Relaxed point defects in AgMg2InTe4 (I-42m)

Each is one defect in a periodic cell, named by the atoms that it adds and removes. Nearby atoms may have rearranged, and its site needn't be the most stable one. Unless it was free, the lattice is the bulk crystal's, which may come from another functional.

Sb in place of one Te atom (Ag6In6Mg12SbTe23, charge +1), loosely relaxed in r2SCAN+rVV10:
48
Lattice="3.2419 -9.7258 -6.3592 3.2419 9.7258 -6.3592 9.7258 -3.2419 6.3592" pbc="T T T"
Mg 6.515 -3.245 -9.57
Te 4.746 -4.823 -8.154
Te 8.095 -1.577 -8.016
Te 4.905 1.628 -7.97
In 6.131 -6.865 -6.936
Ag 10.093 -2.843 -6.678
In 6.522 0.031 -6.343
Ag 9.765 3.29 -6.268
In 13.04 0.025 -6.17
In 6.493 6.565 -6.226
Te 4.89 -1.717 -4.894
Te 4.831 4.864 -4.78
Te 14.588 -4.841 -4.711
Te 8.147 1.625 -4.736
Te 7.511 -5.467 -4.617
Te 11.38 -1.615 -4.627
Sb 5.422 -7.549 -4.394
Mg 3.272 -0.074 -3.381
Mg 6.511 3.294 -3.257
Mg 9.652 -6.6 -3.151
Mg 6.38 -3.308 -3.175
Mg 6.66 -9.715 -3.079
Mg 3.253 -6.33 -3.054
Mg 12.978 -3.27 -3.096
Mg 9.715 0.024 -3.122
Te 4.928 1.521 -1.837
Te 11.277 -4.911 -1.664
Te 8.081 -1.696 -1.69
Te 11.373 -11.226 -1.564
Te 1.73 -1.542 -1.575
Te 11.356 1.651 -1.579
Te 8.114 4.852 -1.605
Te 8.163 -8.126 -1.393
Te 4.857 -4.791 -1.415
Ag 12.689 6.232 -0.296
Ag 12.902 -6.522 -0.076
Ag 6.459 -0.062 -0.118
In 9.691 -3.276 -0.036
Ag 12.967 -0.025 -0.033
In 9.731 3.249 0.033
Te 11.326 -1.635 1.538
Te 7.991 1.625 1.49
Te 11.394 -8.007 1.705
Te 8.132 -4.829 1.68
Te 4.957 -1.575 1.656
Mg 9.642 0.015 3.006
Mg 9.754 -6.412 3.275
Mg 6.534 -3.205 3.255

Sb in place of one Te atom (Ag12In12Mg24SbTe47, charge -1), relaxed in r2SCAN+rVV10:
96
Lattice="-9.7258 -9.7258 -6.3592 9.7258 -9.7258 -6.3592 6.4839 -6.4839 12.7184" pbc="T T T"
Sb 1.537 -17.907 -11.045
Mg 0.002 -16.221 -9.566
Te -4.866 -14.583 -7.959
Te 1.611 -14.584 -7.959
In 0.005 -19.449 -6.392
Ag 3.237 -16.211 -6.378
In 0.014 -12.959 -6.37
In 6.483 -12.97 -6.356
In -6.489 -12.931 -6.365
Ag -3.257 -16.192 -6.343
Te 4.873 -21.08 -4.754
Te 1.626 -17.832 -4.764
Te -1.614 -14.584 -4.754
Te 4.849 -14.603 -4.759
Te -4.837 -11.356 -4.757
Te 8.113 -11.334 -4.801
Te -1.635 -8.106 -4.754
Te 4.873 -8.1 -4.762
Te 1.624 -11.325 -4.749
Mg 3.25 -19.451 -3.184
Mg 0.009 -16.21 -3.185
Mg 6.484 -16.211 -3.183
Mg -3.234 -12.966 -3.178
Mg 3.244 -12.965 -3.188
Mg 9.721 -12.936 -3.192
Mg -6.5 -9.713 -3.207
Mg -0.005 -9.714 -3.177
Mg 6.511 -9.723 -3.191
Mg -3.277 -6.469 -3.193
Mg 3.249 -6.477 -3.188
Te 1.622 -21.068 -1.605
Te -1.615 -17.831 -1.605
Te 4.875 -17.838 -1.598
Te -4.86 -14.582 -1.602
Te 1.622 -14.581 -1.603
Te 8.105 -14.578 -1.617
Te 11.362 -11.375 -1.583
Te -1.609 -11.348 -1.594
Te 4.874 -11.345 -1.616
Te -4.856 -8.114 -1.598
Te 1.621 -8.089 -1.606
Te 8.074 -8.087 -1.579
Te -1.621 -4.871 -1.611
In 3.278 -22.686 -0.003
Ag 6.505 -19.475 -0.017
Ag 0.008 -19.447 -0.002
In -3.237 -16.205 0.009
In 3.251 -16.212 -0.002
In 9.72 -16.212 -0.006
Ag 0.008 -12.967 0.006
Ag 6.492 -12.961 -0.007
In -3.239 -9.708 0.006
In 3.246 -9.724 -0.01
Ag 0.004 -6.471 -0.003
Te 4.847 -21.034 1.606
Te 1.609 -17.817 1.599
Te 8.104 -17.841 1.599
Te -1.617 -14.58 1.607
Te 4.873 -14.576 1.596
Te 11.345 -14.594 1.601
Te 1.628 -11.342 1.599
Te 8.11 -11.345 1.6
Te -1.598 -8.093 1.608
Te 4.853 -8.096 1.611
Te 1.618 -4.848 1.597
Mg 9.74 -19.486 3.162
Mg 3.232 -19.432 3.185
Mg 0.016 -16.184 3.206
Mg 6.483 -16.216 3.173
Mg 12.963 -16.214 3.18
Mg 3.235 -12.973 3.188
Mg 9.73 -12.967 3.18
Mg -3.222 -12.948 3.211
Mg 0.002 -9.729 3.192
Mg 6.486 -9.724 3.175
Mg 3.233 -6.468 3.182
Te 14.585 -14.597 4.735
Te 4.861 -11.336 4.75
Te 4.853 -17.811 4.767
Te 11.336 -17.836 4.751
Te 8.108 -14.596 4.754
Te 1.61 -14.545 4.754
Te -1.584 -11.347 4.753
Te 1.635 -8.102 4.758
Ag 3.21 -16.182 6.342
Ag -3.193 -16.155 6.367
Ag 9.736 -16.207 6.359
In 6.474 -12.973 6.355
Ag 3.239 -9.733 6.361
Ag 3.252 -3.251 6.375
In -0.126 -13.085 6.477
Te 1.618 -11.351 7.925
Te 8.107 -11.345 7.947
Te 4.861 -8.109 7.956
Mg 6.483 -9.73 9.536
Te 8.092 -8.101 11.092

Sb in place of one Te atom (Ag12In12Mg24SbTe47, atomic moments summing to 0.5 μB), relaxed in r2SCAN+rVV10:
96
Lattice="-9.7258 -9.7258 -6.3592 9.7258 -9.7258 -6.3592 6.4839 -6.4839 12.7184" pbc="T T T"
Sb 1.565 -17.892 -11.09
Mg -0.109 -16.217 -9.6
Te 1.603 -14.633 -8.021
In 0.007 -19.444 -6.367
Ag 3.235 -16.214 -6.396
In 0.016 -12.992 -6.396
In 6.472 -12.982 -6.373
Ag 9.673 -9.79 -6.377
In -6.442 -12.993 -6.33
Te 4.863 -21.064 -4.761
Te 1.633 -17.819 -4.764
Te -1.594 -14.603 -4.762
Te 4.849 -14.607 -4.776
Te -4.78 -11.388 -4.774
Te 1.624 -11.358 -4.78
Te 4.856 -8.104 -4.766
Te 8.09 -11.362 -4.719
Te -1.623 -8.103 -4.749
Mg 3.249 -19.44 -3.184
Mg 0.013 -16.215 -3.173
Mg 6.488 -16.208 -3.187
Mg -3.197 -12.998 -3.162
Mg 3.239 -12.971 -3.194
Mg 9.738 -12.984 -3.152
Mg -6.482 -9.838 -3.238
Mg 0.006 -9.732 -3.195
Mg 6.462 -9.714 -3.158
Mg -3.264 -6.477 -3.193
Mg 3.237 -6.483 -3.182
Te -4.903 -8.125 -1.654
Te 4.901 -24.265 -1.565
Te 1.605 -21.054 -1.62
Te -1.617 -17.83 -1.6
Te 4.871 -17.823 -1.605
Te -4.857 -14.585 -1.597
Te 1.619 -14.576 -1.601
Te 8.104 -14.597 -1.589
Te 4.858 -11.362 -1.602
Te 11.355 -11.388 -1.569
Te -1.607 -11.34 -1.598
Te 1.615 -8.101 -1.61
Te 8.063 -8.1 -1.574
Te -1.617 -4.868 -1.605
Te 4.873 -4.878 -1.611
In 3.216 -22.641 0.024
Ag 0.001 -19.444 0.001
Ag 6.508 -19.442 -0.025
In -3.236 -16.21 0.011
In 3.255 -16.195 -0.004
In 9.741 -16.217 0.014
Ag -6.464 -12.985 0.024
Ag 0.008 -12.957 0.004
Ag 6.491 -12.964 -0.001
In -3.26 -9.71 -0.028
In 3.24 -9.722 -0.004
Ag 0.002 -6.481 -0.007
Ag 6.47 -6.472 0.029
Te 4.827 -20.99 1.589
Te 1.611 -17.812 1.59
Te 8.107 -17.834 1.607
Te -1.617 -14.573 1.606
Te 4.876 -14.575 1.603
Te 11.364 -14.588 1.626
Te 1.625 -11.341 1.603
Te 8.106 -11.343 1.597
Te -1.626 -8.094 1.581
Te 4.857 -8.102 1.611
Te 1.619 -4.87 1.603
Mg 9.737 -19.478 3.16
Mg 3.219 -19.407 3.199
Mg 0.043 -16.159 3.179
Mg 6.493 -16.203 3.176
Mg 12.993 -16.196 3.216
Mg 9.72 -12.967 3.179
Mg -3.207 -12.915 3.179
Mg 3.261 -12.946 3.181
Mg 0.007 -9.706 3.171
Mg 6.487 -9.722 3.182
Mg 3.244 -6.483 3.194
Te 1.657 -14.559 4.748
Te -1.59 -11.317 4.745
Te -1.572 -17.797 4.784
Te 4.877 -17.816 4.758
Te 11.342 -17.831 4.752
Te 8.108 -14.584 4.768
Te 4.867 -11.322 4.772
Te 1.64 -8.109 4.771
Ag 3.255 -16.187 6.34
Ag 9.727 -16.215 6.354
In -0.075 -13.047 6.381
In 6.48 -12.957 6.37
Ag 3.244 -9.727 6.391
Te 1.602 -11.374 7.931
Te 8.112 -11.326 7.971
Te 4.87 -8.101 7.987
Mg 6.499 -9.707 9.569

Zn in place of one In atom (Ag6In5Mg12Te24Zn, charge +1), loosely relaxed in r2SCAN+rVV10:
48
Lattice="3.2419 -9.7258 -6.3592 3.2419 9.7258 -6.3592 9.7258 -3.2419 6.3592" pbc="T T T"
Mg 6.355 -3.179 -9.628
Te 7.495 -1.02 -8.096
Te 5.453 1.024 -8.088
Te 4.842 -4.818 -8.011
In 6.545 -6.414 -6.476
Ag 3.233 -3.271 -6.334
Ag 9.741 3.207 -6.349
Ag 10.139 -3.561 -5.993
Zn 6.457 -0.024 -5.705
Te 4.914 -8.037 -4.904
Te 14.538 -4.869 -4.933
Te 8.068 -4.81 -4.755
Te 4.826 -1.674 -4.692
Te 11.436 -1.569 -4.683
Te 8.138 1.604 -4.727
Te 4.896 4.926 -4.665
Mg 6.449 -9.59 -3.225
Mg 3.361 -6.506 -3.225
Mg 9.714 -6.475 -3.221
Mg 12.988 -3.369 -3.22
Mg 6.497 3.184 -3.191
Mg 6.432 -3.253 -3.11
Mg 9.663 -0.053 -3.148
Mg 3.26 -0.043 -3.128
Te 11.373 -11.322 -1.662
Te 11.348 1.592 -1.678
Te 8.101 4.878 -1.697
Te 8.118 -8.094 -1.603
Te 11.355 -4.905 -1.603
Te 1.586 -1.628 -1.596
Te 8.064 -1.641 -1.55
Te 4.903 1.595 -1.605
Te 4.847 -4.898 -1.537
In 9.676 3.195 -0.111
In 9.779 -9.717 -0.035
In 9.726 -3.274 -0.017
In 3.225 -3.215 -0.005
Ag 6.443 -0.035 0.073
Ag 12.645 0.376 0.373
Te 11.378 -8.152 1.646
Te 8.107 -4.884 1.595
Te 11.384 -1.691 1.602
Te 8.103 1.624 1.574
Te 4.79 -1.606 1.668
Mg 6.517 -3.212 3.135
Mg 9.762 0.007 3.115
Mg 9.748 -6.486 3.153
Ag 9.725 -3.194 6.319

Zn in place of one In atom (Ag12In11Mg24Te48Zn, charge -1), relaxed in r2SCAN+rVV10:
96
Lattice="-9.7258 -9.7258 -6.3592 9.7258 -9.7258 -6.3592 6.4839 -6.4839 12.7184" pbc="T T T"
Te 1.614 -17.836 -11.102
Mg -0.042 -16.253 -9.485
Te 1.631 -14.602 -7.958
Te -1.535 -17.911 -7.885
Te -4.844 -14.6 -7.945
Ag -3.185 -16.255 -6.393
In 0.006 -12.984 -6.354
Ag -3.249 -9.727 -6.351
Ag 3.197 -16.254 -6.31
In 6.488 -12.957 -6.334
Ag 9.719 -9.729 -6.349
Te 4.855 -21.086 -4.761
Te 1.54 -17.919 -4.834
Te 4.854 -14.598 -4.765
Te 1.628 -11.337 -4.758
Te -1.625 -8.103 -4.752
Te -1.624 -14.597 -4.748
Te -4.871 -11.335 -4.745
Te 8.106 -11.348 -4.741
Te 4.876 -8.111 -4.749
Mg 3.199 -19.416 -3.237
Mg 0.042 -16.266 -3.234
Mg 6.483 -16.201 -3.171
Mg -3.245 -12.976 -3.182
Mg 3.249 -12.969 -3.176
Mg 0.002 -9.725 -3.175
Mg -3.254 -6.488 -3.164
Mg 3.253 -6.483 -3.178
Mg 9.77 -12.922 -3.124
Mg -6.534 -9.768 -3.123
Mg 6.535 -9.682 -3.126
Te 1.624 -21.073 -1.615
Te 4.861 -17.848 -1.613
Te 1.61 -14.597 -1.618
Te 8.097 -14.576 -1.603
Te -1.617 -11.351 -1.601
Te 4.874 -11.354 -1.607
Te -4.878 -8.099 -1.6
Te 1.619 -8.099 -1.597
Te -1.622 -4.865 -1.592
Te 11.265 -11.267 -1.522
In 3.233 -22.682 -0.008
Ag 6.476 -19.453 0.003
In 3.248 -16.207 -0.013
In 9.725 -16.193 -0.003
Ag 0.007 -12.98 -0.007
Ag 6.53 -12.918 0.045
Ag 12.923 -12.929 -0.041
In -3.258 -9.726 -0.001
In 3.265 -9.727 -0.001
Zn 9.727 -9.725 -0.002
Ag 0.004 -6.479 0.01
In 3.249 -3.249 0.006
Te 8.189 -11.26 1.527
Te 4.873 -21.081 1.607
Te 1.619 -17.835 1.598
Te 8.105 -17.835 1.601
Te -1.623 -14.595 1.592
Te 4.87 -14.577 1.587
Te 11.35 -14.58 1.603
Te 1.62 -11.353 1.598
Te -1.619 -8.106 1.603
Te 4.874 -8.099 1.603
Te 1.613 -4.859 1.614
Mg 9.685 -12.918 3.127
Mg 6.526 -9.771 3.126
Mg 3.246 -19.458 3.18
Mg 9.721 -19.459 3.19
Mg -0.004 -16.212 3.176
Mg 6.484 -16.202 3.178
Mg 12.957 -16.205 3.174
Mg -3.25 -12.972 3.171
Mg 3.244 -12.973 3.182
Mg -0.002 -9.732 3.183
Mg 3.249 -6.489 3.178
Te 4.864 -11.337 4.749
Te 8.102 -8.11 4.74
Te 4.862 -17.825 4.763
Te 11.345 -17.831 4.76
Te 1.616 -14.592 4.762
Te 8.12 -14.583 4.75
Te 14.59 -14.597 4.757
Te -1.63 -11.351 4.758
Te 1.625 -8.112 4.761
Te 4.85 -4.854 4.765
Ag 9.726 -9.726 6.342
In 6.487 -6.495 6.331
Ag 9.736 -16.198 6.361
In -0.021 -12.982 6.377
In 6.484 -12.969 6.35
Ag 3.247 -9.734 6.361
Te 1.622 -11.348 7.961
Te 8.108 -11.342 7.96
Te 4.861 -8.104 7.959
Mg 6.477 -9.727 9.543
Te 8.101 -8.102 11.118

Cd in place of one In atom (Ag6CdIn5Mg12Te24, charge +1), loosely relaxed in r2SCAN+rVV10:
48
Lattice="3.2419 -9.7258 -6.3592 3.2419 9.7258 -6.3592 9.7258 -3.2419 6.3592" pbc="T T T"
Mg 6.356 -3.168 -9.649
Te 7.506 -1.008 -8.169
Te 5.452 1.035 -8.149
Te 4.85 -4.819 -8.04
In 6.552 -6.414 -6.505
Ag 10.121 -3.541 -5.971
Cd 6.47 -0.038 -5.537
Te 4.922 -8.026 -4.935
Te 14.526 -4.866 -4.939
Te 8.056 -4.813 -4.765
Te 11.422 -1.555 -4.674
Te 4.677 -1.828 -4.604
Te 8.29 1.745 -4.635
Te 4.915 4.932 -4.641
Mg 6.456 -9.59 -3.273
Mg 3.354 -6.509 -3.264
Mg 9.713 -6.476 -3.243
Mg 12.986 -3.359 -3.237
Mg 6.521 3.218 -3.152
Mg 6.414 -3.307 -3.078
Mg 3.212 -0.07 -3.093
Mg 9.698 -0.036 -3.099
Te 11.367 -11.312 -1.669
Te 8.108 4.92 -1.666
Te 8.124 -8.108 -1.64
Te 11.343 -4.895 -1.63
Te 8.06 -1.652 -1.569
Te 1.548 -1.644 -1.556
Te 4.902 1.584 -1.638
Te 11.386 1.594 -1.635
Te 4.823 -4.944 -1.523
In 9.676 3.2 -0.115
Ag 12.942 -12.9 -0.029
In 9.758 -9.726 -0.046
Ag 12.898 -6.569 -0.048
Ag 6.59 -6.472 -0.037
In 9.737 -3.263 -0.025
In 3.225 -3.229 -0.008
Ag 6.444 -0.034 0.049
Ag 12.672 0.373 0.41
Te 11.351 -8.163 1.633
Te 8.135 -4.859 1.605
Te 11.391 -1.694 1.607
Te 4.801 -1.613 1.644
Te 8.097 1.619 1.556
Mg 6.517 -3.205 3.13
Mg 9.755 0.008 3.101
Mg 9.748 -6.491 3.156

Cd in place of one In atom (Ag12CdIn11Mg24Te48, charge -1), relaxed in r2SCAN+rVV10:
96
Lattice="-9.7258 -9.7258 -6.3592 9.7258 -9.7258 -6.3592 6.4839 -6.4839 12.7184" pbc="T T T"
Te 1.613 -17.835 -11.107
Mg -0.045 -16.222 -9.525
Te 1.638 -21.088 -7.973
Te -1.631 -17.817 -7.974
Te 1.629 -14.61 -7.961
Ag -3.214 -16.225 -6.357
In 0.007 -12.993 -6.357
Ag -3.235 -9.726 -6.361
Ag 3.243 -9.739 -6.355
Ag 9.716 -9.726 -6.35
Ag 3.237 -16.233 -6.328
In 6.496 -12.953 -6.337
Te 4.869 -14.587 -4.763
Te 1.621 -11.352 -4.753
Te -4.844 -11.349 -4.769
Te 4.845 -8.105 -4.772
Te 4.853 -21.076 -4.744
Te 1.634 -17.821 -4.733
Te -1.616 -14.597 -4.736
Te 8.107 -11.343 -4.741
Te -1.628 -8.109 -4.744
Mg 3.229 -19.412 -3.184
Mg 0.046 -16.226 -3.181
Mg 6.488 -16.2 -3.172
Mg -3.242 -12.978 -3.175
Mg 3.253 -12.968 -3.175
Mg 9.77 -12.951 -3.163
Mg -6.5 -9.768 -3.168
Mg 0 -9.733 -3.172
Mg 6.499 -9.678 -3.164
Mg -3.252 -6.489 -3.162
Mg 3.245 -6.481 -3.178
Te 4.885 -17.832 -1.585
Te 1.622 -14.567 -1.582
Te 8.108 -14.582 -1.608
Te -1.62 -11.353 -1.593
Te 4.874 -11.346 -1.612
Te -4.874 -8.107 -1.606
Te 1.619 -8.106 -1.6
Te -1.622 -4.866 -1.593
Te 4.868 -4.871 -1.588
Ag 6.493 -19.45 0.008
In 3.245 -16.21 0.003
In 9.728 -16.196 0.003
Ag -0.002 -12.965 0.013
Ag 6.493 -12.96 0.007
Ag 12.953 -12.955 -0.008
In -3.261 -9.729 0.004
In 3.265 -9.725 0.004
Cd 9.727 -9.729 0.006
Ag -0.002 -6.49 0
In 3.245 -3.249 0.001
Te 4.861 -21.057 1.585
Te 1.609 -17.839 1.602
Te 8.113 -17.836 1.61
Te -1.627 -14.592 1.601
Te 4.861 -14.589 1.601
Te 11.347 -14.582 1.614
Te 8.088 -11.366 1.617
Te 1.622 -11.346 1.611
Te -1.621 -8.107 1.604
Te 4.876 -8.106 1.617
Te 1.62 -4.884 1.592
Mg 3.236 -19.459 3.182
Mg 9.72 -19.464 3.197
Mg -0.009 -16.213 3.18
Mg 6.479 -16.214 3.178
Mg 12.958 -16.21 3.178
Mg -3.252 -12.969 3.178
Mg 3.241 -12.976 3.187
Mg 9.678 -12.96 3.168
Mg 6.497 -9.776 3.171
Mg -0.002 -9.726 3.188
Mg 3.251 -6.488 3.184
Te 11.342 -11.351 4.744
Te 8.103 -8.11 4.748
Te 4.864 -17.836 4.759
Te 11.345 -17.835 4.76
Te 1.616 -14.598 4.762
Te 8.103 -14.616 4.774
Te 14.586 -14.596 4.758
Te -1.626 -11.349 4.758
Te 4.837 -11.346 4.779
Te 1.627 -8.111 4.767
Te 4.861 -4.864 4.771
In 12.951 -12.956 6.35
Ag 9.723 -9.73 6.344
In 6.491 -6.499 6.341
In -0.017 -12.981 6.374
In 6.479 -12.976 6.358
Ag 3.234 -9.73 6.378
Te 1.617 -11.353 7.97
Te 8.102 -11.343 7.96
Te 4.861 -8.107 7.965
Mg 6.477 -9.729 9.544
Te 8.092 -8.102 11.122

Cd in place of one In atom (Ag12CdIn11Mg24Te48, atomic moments summing to 0.6 μB), relaxed in r2SCAN+rVV10:
96
Lattice="-9.7258 -9.7258 -6.3592 9.7258 -9.7258 -6.3592 6.4839 -6.4839 12.7184" pbc="T T T"
Te 1.616 -17.835 -11.121
Mg -0.025 -16.215 -9.541
Te -1.621 -17.822 -7.986
Te 1.633 -14.605 -7.959
Ag -3.215 -16.233 -6.379
In 0.001 -12.988 -6.356
In 6.497 -12.958 -6.363
Ag 3.236 -9.737 -6.357
Ag 9.719 -9.73 -6.354
Ag 3.241 -16.226 -6.34
Te 4.837 -21.079 -4.773
Te -1.623 -14.61 -4.75
Te 4.863 -14.586 -4.762
Te -4.839 -11.357 -4.778
Te 8.109 -11.352 -4.751
Te 1.618 -11.348 -4.756
Te 4.844 -8.107 -4.775
Te 1.638 -17.807 -4.731
Te -1.629 -8.114 -4.747
Mg 3.234 -19.43 -3.182
Mg 0.03 -16.222 -3.169
Mg 6.489 -16.214 -3.185
Mg -3.238 -12.98 -3.183
Mg 3.238 -12.97 -3.177
Mg 9.766 -12.977 -3.184
Mg -6.487 -9.761 -3.191
Mg -0.004 -9.733 -3.172
Mg 6.495 -9.697 -3.18
Mg -3.249 -6.488 -3.173
Mg 3.236 -6.487 -3.179
Te 4.884 -17.834 -1.588
Te 1.615 -14.568 -1.581
Te 8.099 -14.578 -1.609
Te -1.62 -11.36 -1.6
Te 4.875 -11.346 -1.61
Te 11.343 -11.343 -1.631
Te -4.878 -8.109 -1.609
Te 1.617 -8.109 -1.602
Te -1.619 -4.872 -1.598
Te 4.873 -4.877 -1.6
Ag 6.496 -19.453 0.001
In 3.241 -16.209 -0.002
In 9.728 -16.209 -0.009
Ag -0.006 -12.965 0.012
Ag 6.488 -12.96 0.002
Ag 12.936 -12.958 -0.039
In -3.253 -9.735 -0.008
In 3.247 -9.727 0.004
Cd 9.727 -9.728 0.026
Ag -0.005 -6.497 -0.005
In 3.243 -3.25 -0.002
Te 4.863 -21.056 1.581
Te 1.612 -17.835 1.604
Te 8.106 -17.834 1.602
Te -1.63 -14.592 1.596
Te 4.867 -14.585 1.605
Te 11.342 -14.576 1.595
Te 8.082 -11.364 1.62
Te 1.618 -11.35 1.606
Te -1.622 -8.116 1.595
Te 4.882 -8.112 1.6
Te 1.625 -4.895 1.581
Mg 3.242 -19.455 3.18
Mg 9.724 -19.46 3.183
Mg -0.014 -16.21 3.179
Mg 6.48 -16.217 3.182
Mg 12.958 -16.207 3.172
Mg -3.259 -12.972 3.167
Mg 3.232 -12.976 3.186
Mg 9.685 -12.971 3.177
Mg 6.479 -9.769 3.186
Mg -0.004 -9.731 3.181
Mg 3.249 -6.5 3.171
Te -1.635 -11.35 4.747
Te 11.33 -11.342 4.748
Te 4.861 -17.835 4.762
Te 11.338 -17.825 4.758
Te 1.617 -14.603 4.76
Te 8.101 -14.611 4.776
Te 14.586 -14.598 4.759
Te 4.833 -11.353 4.778
Te 1.626 -8.117 4.757
Te 8.101 -8.117 4.751
Te 4.853 -4.865 4.75
In 12.958 -12.961 6.346
In 6.48 -6.494 6.348
Ag 3.247 -16.209 6.356
In -0.013 -12.977 6.358
In 6.473 -12.976 6.364
Ag 3.232 -9.729 6.372
Ag 9.719 -9.727 6.358
Te 1.616 -11.353 7.961
Te 8.1 -11.345 7.962
Te 4.853 -8.108 7.96
Mg 6.474 -9.725 9.542
Te 8.096 -8.107 11.12

Ba in place of one In atom (Ag6BaIn5Mg12Te24, charge +1), loosely relaxed in r2SCAN+rVV10:
48
Lattice="3.2419 -9.7258 -6.3592 3.2419 9.7258 -6.3592 9.7258 -3.2419 6.3592" pbc="T T T"
Mg 6.129 -3.29 -9.943
Mg 6.506 3.059 -9.544
Te 7.622 -1.126 -8.968
Te 4.719 -4.665 -8.031
Te 5.726 0.784 -8.021
In 6.496 -6.265 -6.595
In 12.932 0.001 -6.367
Ag 9.791 3.242 -6.259
Ag 10.328 -3.76 -5.654
Ba 7.862 -1.368 -5.627
Te 4.91 -7.894 -5.022
Te 14.359 -4.746 -5.015
Te 7.975 -4.811 -4.657
Te 4.729 -1.674 -4.637
Te 8.251 1.711 -4.581
Te 4.927 4.934 -4.649
Te 11.413 -1.521 -4.511
Mg 6.635 -9.444 -3.552
Mg 6.498 3.176 -3.192
Mg 9.713 -6.45 -3.145
Mg 13.101 -3.297 -3.05
Mg 3.206 -0.032 -3.137
Mg 6.12 -3.327 -2.988
Mg 9.77 0.205 -2.921
Te 11.296 -11.275 -1.663
Te 8.038 -1.644 -1.712
Te 7.935 5.019 -1.689
Te 8.06 -8.082 -1.598
Te 11.349 -4.861 -1.558
Te 1.533 -1.57 -1.557
Te 4.826 1.666 -1.646
Te 11.432 1.776 -1.489
Te 4.717 -5.062 -1.444
In 9.513 3.309 -0.153
In 9.681 -3.19 -0.054
Ag 6.469 0.012 -0.099
Ag 12.92 -12.842 -0.038
In 3.173 -3.21 -0.048
Ag 12.818 -6.507 0.19
Ag 12.617 0.404 0.523
Te 4.883 -1.625 1.508
Te 8.003 1.669 1.531
Te 8.132 -4.805 1.607
Te 11.287 -1.641 1.649
Te 11.294 -8.237 1.722
Mg 9.761 -6.425 3.143
Mg 6.478 -3.199 3.14
Mg 9.664 0.085 3.128

Ba in place of one In atom (Ag6BaIn5Mg12Te24, charge +3), loosely relaxed in r2SCAN+rVV10:
48
Lattice="3.2419 -9.7258 -6.3592 3.2419 9.7258 -6.3592 9.7258 -3.2419 6.3592" pbc="T T T"
Mg 6.363 -3.177 -9.737
Mg 6.522 2.973 -9.611
Te 7.798 -1.122 -8.508
Te 5.649 0.736 -8.046
Te 4.769 -4.503 -7.892
In 6.477 -6.211 -6.488
In 12.928 -0.124 -6.491
In 6.51 6.319 -6.2
Ag 9.942 -3.55 -5.928
Ba 6.79 -1.3 -5.36
Te 14.725 -4.865 -5.189
Te 4.967 -8.035 -5.048
Te 11.433 -1.656 -4.685
Te 8.25 1.606 -4.743
Te 7.829 -4.64 -4.589
Te 4.892 4.828 -4.56
Te 3.863 -2.04 -3.777
Mg 6.672 -9.527 -3.485
Mg 13.228 -3.368 -3.359
Mg 9.738 -6.265 -3.175
Mg 9.823 0.062 -3.174
Mg 6.693 3.184 -3.206
Mg 3.108 0.571 -3.066
Mg 6.184 -3.512 -2.521
Te 11.4 -11.264 -1.808
Te 1.819 -1.779 -1.766
Te 8.207 -8.081 -1.716
Te 8.035 -1.583 -1.706
Te 11.373 1.708 -1.671
Te 8.017 5.064 -1.687
Te 11.471 -4.74 -1.615
Te 4.947 1.825 -1.537
Te 4.656 -5.326 -1.293
In 9.624 3.326 -0.221
In 9.741 -3.153 -0.1
Ag 6.552 0.073 -0.037
Ag 6.744 -6.629 0.085
Ag 12.665 -6.494 0.178
Ag 12.645 0.512 0.356
Te 8.195 -4.8 1.524
Te 4.939 -1.624 1.468
Te 8.023 1.849 1.511
Te 11.276 -8.4 1.643
Te 11.183 -1.408 1.569
Mg 9.713 -6.568 2.973
Mg 6.535 -3.215 3.082
Mg 9.65 0.34 3.162
Ag 9.784 -3.084 6.129

Ba in place of one In atom (Ag6BaIn5Mg12Te24, charge +2, atomic moments summing to 0.6 μB), loosely relaxed in r2SCAN+rVV10:
48
Lattice="3.2419 -9.7258 -6.3592 3.2419 9.7258 -6.3592 9.7258 -3.2419 6.3592" pbc="T T T"
Mg 6.121 -3.285 -9.947
Mg 6.501 3.054 -9.54
Te 7.6 -1.114 -8.963
Te 4.718 -4.667 -8.038
Te 5.722 0.777 -7.99
In 6.479 -6.262 -6.59
Ag 9.765 3.237 -6.263
Ag 10.35 -3.767 -5.652
Ba 7.888 -1.388 -5.63
Te 4.9 -7.898 -5.019
Te 14.361 -4.745 -5.03
Te 7.993 -4.82 -4.669
Te 4.894 4.928 -4.695
Te 4.698 -1.736 -4.579
Te 8.25 1.729 -4.556
Te 11.435 -1.522 -4.52
Mg 6.624 -9.439 -3.539
Mg 9.711 -6.473 -3.155
Mg 6.462 3.208 -3.189
Mg 13.11 -3.303 -3.051
Mg 3.209 0.003 -3.113
Mg 6.219 -3.357 -2.951
Mg 9.811 0.178 -2.921
Te 11.303 -11.275 -1.66
Te 8.053 -1.616 -1.697
Te 7.925 5.027 -1.7
Te 8.053 -8.081 -1.589
Te 11.341 -4.87 -1.574
Te 1.534 -1.561 -1.564
Te 4.833 1.676 -1.626
Te 11.431 1.8 -1.504
Te 4.713 -5.048 -1.447
In 9.496 3.316 -0.157
In 9.681 -3.21 -0.061
Ag 6.461 0.01 -0.083
Ag 12.924 -12.845 -0.039
In 9.703 -9.716 -0.017
In 3.175 -3.192 -0.041
Ag 12.824 -6.495 0.158
Ag 12.586 0.379 0.489
Te 4.875 -1.615 1.515
Te 8.009 1.66 1.528
Te 8.108 -4.808 1.601
Te 11.285 -1.655 1.639
Te 11.316 -8.214 1.711
Mg 9.765 -6.414 3.129
Mg 6.47 -3.185 3.149
Mg 9.666 0.079 3.126
